Relaxed crystal structures

GeSi2O6 (C2/c), relaxed in r2SCAN:
{"group": "C2/c", "cell": {"a": 10.497, "b": 11.004, "c": 5.115, "beta": 118.47}, "sites": [["Ge", "4e", 0, 0.2341, 0.25], ["Si", "8f", 0.2375, 0.4196, 0.3307], ["O", "8f", 0.1052, 0.1431, 0.5571], ["O", "8f", 0.1095, 0.3217, 0.1536], ["O", "8f", 0.2217, 0.47, 0.6108]]}

BaPbSi2O6 (P21), relaxed in r2SCAN:
{"group": "P2_1", "cell": {"a": 4.662, "b": 5.609, "c": 12.205, "beta": 93.58}, "sites": [["Ba", "2a", 0.2485, 0.72, 0.5961], ["Pb", "2a", 0.6708, 0.7853, 0.898], ["Si", "2a", 0.717, 0.2161, 0.6741], ["Si", "2a", 0.2363, 0.2815, 0.8246], ["O", "2a", 0.8935, 0.2296, 0.7973], ["O", "2a", 0.3813, 0.1866, 0.7134], ["O", "2a", 0.7517, 0.4547, 0.6055], ["O", "2a", 0.7754, 0.9817, 0.6053], ["O", "2a", 0.3505, 0.1196, 0.9295], ["O", "2a", 0.2842, 0.5641, 0.8419]]}
